Relaxed surfaces of Ba2Ti3O8 (Cmmm)

Miller indices refer to the conventional cell with roughly a = 4.0 Å, b = 20.9 Å, c = 3.9 Å. A slab's termination, or an adsorbate's site, needn't be the most stable one. Unless it was free, the lattice is the bulk crystal's, which may come from another functional.

A (111) slab (16 Ba, 64 O and 24 Ti atoms), relaxed in r2SCAN with the first 40 atoms held:
104
Lattice="10.3801 0 0 1.5629 11.0926 0 0 0 26.8914" pbc="T T F"
Ti 5.685 0.468 11.516
Ti 6.467 6.014 11.516
O 7.631 0.194 11.786
Ba 7.994 2.971 11.782
O 8.413 5.74 11.786
Ba 8.776 8.517 11.782
Ti 10.38 5.463 12.059
Ti 11.162 11.009 12.059
Ba 1.604 2.409 12.336
O 1.968 5.186 12.332
Ba 2.386 7.955 12.336
O 2.749 10.732 12.332
Ti 3.913 4.912 12.602
Ti 4.695 10.458 12.602
O 5.811 1.816 12.92
O 5.874 4.635 12.874
O 6.592 7.362 12.92
O 6.655 10.182 12.874
O 9.599 1.282 13.446
O 9.989 4.055 13.446
O 10.38 6.829 13.446
O 10.771 9.602 13.446
O 3.006 0.749 13.971
O 3.725 3.476 14.017
O 3.788 6.295 13.971
O 4.506 9.022 14.017
Ti 5.685 3.199 14.289
Ti 6.467 8.746 14.289
Ba 7.213 0.156 14.555
O 7.631 2.925 14.559
Ba 7.994 5.702 14.555
O 8.413 8.472 14.559
Ti 9.599 2.648 14.832
Ti 10.38 8.194 14.832
O 1.186 2.371 15.105
Ba 1.604 5.14 15.109
O 1.968 7.917 15.105
Ba 2.386 10.686 15.109
Ti 3.132 2.097 15.375
Ti 3.913 7.643 15.375
O 6.877 4.814 7.304
O 11.106 6.786 7.987
O 11.47 9.688 8.079
O 9.563 2.615 8.179
O 4.375 3.322 8.447
Ti 5.678 4.693 8.504
O 5.372 8.918 8.496
Ba 8.918 5.534 8.6
O 4.669 6.223 8.592
O 8.941 8.438 8.725
Ba 8.095 0.243 8.831
Ti 11.083 8.227 8.993
Ti 7.143 8.794 9.057
Ba 2.354 5.272 9.222
Ba 3.24 10.544 9.302
O 2.092 2.148 9.398
Ti 10.639 2.549 9.513
O 2.749 7.899 9.57
Ti 4.571 7.717 9.776
Ti 4.045 2.328 9.943
O 5.837 1.74 10.142
O 6.659 4.714 10.088
O 7.411 10.215 10.059
O 6.713 7.431 10.169
O 10.402 4.041 10.54
O 9.953 1.25 10.605
O 11.076 9.674 10.738
O 10.704 6.745 10.753
O 3.714 0.692 11.2
O 3.759 3.587 11.153
O 4.554 9.105 11.173
O 4.519 6.242 11.275
O 5.112 1.896 15.586
O 5.889 7.432 15.588
O 5.856 4.548 15.719
O 6.638 10.09 15.719
O 9.229 1.279 16.202
O 10.016 6.827 16.241
O 9.631 3.93 16.362
O 10.458 9.456 16.426
O 2.946 0.743 16.681
O 3.71 6.287 16.693
O 2.884 3.407 16.818
O 3.677 8.946 16.813
Ti 4.709 0.326 17.138
Ti 5.488 5.873 17.141
O 6.853 0.204 17.413
Ti 9.419 5.474 17.351
O 7.624 5.746 17.45
Ti 10.217 11.047 17.368
Ba 7.049 2.945 17.472
Ba 7.833 8.503 17.46
Ba 1.649 7.679 18.207
O 4.895 1.841 18.297
Ba 0.764 2.351 18.285
O 5.659 7.396 18.292
Ti 3.859 3.345 18.397
O 5.214 4.643 18.445
Ti 4.635 8.908 18.402
O 6.004 10.193 18.449
O 10.46 5.459 18.721
O 9.607 0.19 18.774
O 2.647 3.216 19.594
O 3.396 8.742 19.571

A (111) slab (8 Ba, 32 O and 12 Ti atoms), relaxed in r2SCAN with the first 22 atoms held:
52
Lattice="5.6011 0 0 -1.4482 10.2786 0 0 0 27.9428" pbc="T T F"
O 1.64 3.204 11.77
Ti 1.64 5.183 12.042
O 1.64 7.148 12.312
Ba 4.44 7.121 12.308
Ti 1.64 9.135 12.585
O 3.088 0.844 12.858
Ba 0.287 0.872 12.862
Ti 3.088 2.809 13.128
O 3.088 4.789 13.4
O 0.287 5.12 13.446
O 0.287 8.945 13.971
O 3.088 8.945 13.971
O 1.736 2.491 14.497
O 4.536 2.822 14.543
Ti 4.536 4.802 14.815
Ba 1.736 6.74 15.081
O 4.536 6.767 15.085
Ti -1.065 8.754 15.358
O 0.383 0.463 15.631
Ba 3.184 0.49 15.635
Ti 0.383 2.428 15.901
O 0.383 4.407 16.173
O 3.081 5.784 8.008
O 0.246 9.719 8.646
O 4.568 3.614 9.087
Ti 4.126 5.475 9.299
Ba 1.62 7.464 9.282
O 4.514 7.532 9.58
Ba 3.046 1.334 9.804
Ti -0.946 9.409 9.885
O 0.346 1.374 10.082
Ti 0.035 3.178 10.503
O 0.358 5.181 10.605
O 3.011 5.489 10.731
O 2.871 9.399 10.978
O 0.159 9.332 11.329
O 4.39 2.869 11.748
O 3.216 4.823 16.208
O 3.036 8.498 16.601
O 0.139 8.517 16.845
O 1.79 2.466 17.284
O 4.772 2.091 17.401
Ti 1.968 4.525 17.436
O 1.589 6.287 17.911
Ba 4.549 6.339 18.109
Ti 1.968 8.465 18.052
O 1.71 10.272 18.242
Ti 3.138 2.186 18.585
Ba 0.462 0.187 18.733
O 3.114 4.082 18.789
O 3.218 8.216 19.263
O 2.369 1.693 20.007

A (151) slab (10 Ba, 40 O and 15 Ti atoms), relaxed in r2SCAN with the first 23 atoms held:
65
Lattice="5.6011 0 0 -1.6398 12.3553 0 0 0 27.3689" pbc="T T F"
O 1.544 0.804 12.411
O 2.896 3.35 12.462
O 1.448 5.947 12.549
Ba 4.249 5.924 12.533
O 0 8.392 12.531
O 2.801 8.392 12.531
O 4.153 10.838 12.514
Ba 1.352 10.861 12.529
O 4.345 1.08 12.6
O 0.096 3.625 12.651
Ti 0.192 0.117 13.637
Ti 4.345 2.727 13.732
Ti 1.448 7.6 13.684
O 2.801 11.575 14.718
O 0.192 1.765 14.769
Ba 1.544 4.339 14.839
O 0.096 6.807 14.838
O 2.896 6.807 14.838
O 1.448 9.253 14.82
Ba 4.249 9.276 14.836
O 4.345 4.362 14.855
O 0 11.85 14.907
O 2.992 2.04 14.958
Ba 2.917 1.577 7.689
O 1.389 11.375 7.68
O 0.368 1.78 8.049
O 4.272 4.013 8.119
O -0.607 6.734 8.055
Ti 4.249 5.622 9.083
Ti -0.142 3.052 9.186
Ti 1.306 10.81 9.311
Ba 1.289 7.496 9.914
O 4.224 2.184 10.123
O -0.131 9.929 10.056
O 2.721 9.949 10.146
O 2.844 0.071 10.194
O 0.023 4.906 10.18
O 2.64 5.245 10.219
Ba -1.525 12.34 10.221
O 1.502 2.665 10.343
O 4.164 7.475 10.399
Ti 4.156 9.017 11.297
Ti 2.791 1.737 11.41
Ti 1.451 4.383 11.415
Ti 1.745 1.107 15.959
Ti 1.446 10.816 15.955
Ti 4.342 6.182 16.073
O 3.035 0.179 17.025
O 4.333 7.725 16.97
Ba 4.421 2.858 17.149
O 0.314 0.66 17.247
O 1.693 2.774 17.175
O 0.176 5.25 17.224
O 0.257 9.954 17.15
O 2.874 10.294 17.19
O 3.028 5.271 17.313
Ba 1.608 7.704 17.457
Ti 1.591 4.39 18.059
Ti 3.039 12.147 18.184
Ti 4.249 9.577 18.287
O 4.168 1.064 19.321
O 3.502 8.465 19.314
O -1.376 11.186 19.251
Ba 1.619 1.269 19.682
O 1.507 3.825 19.689
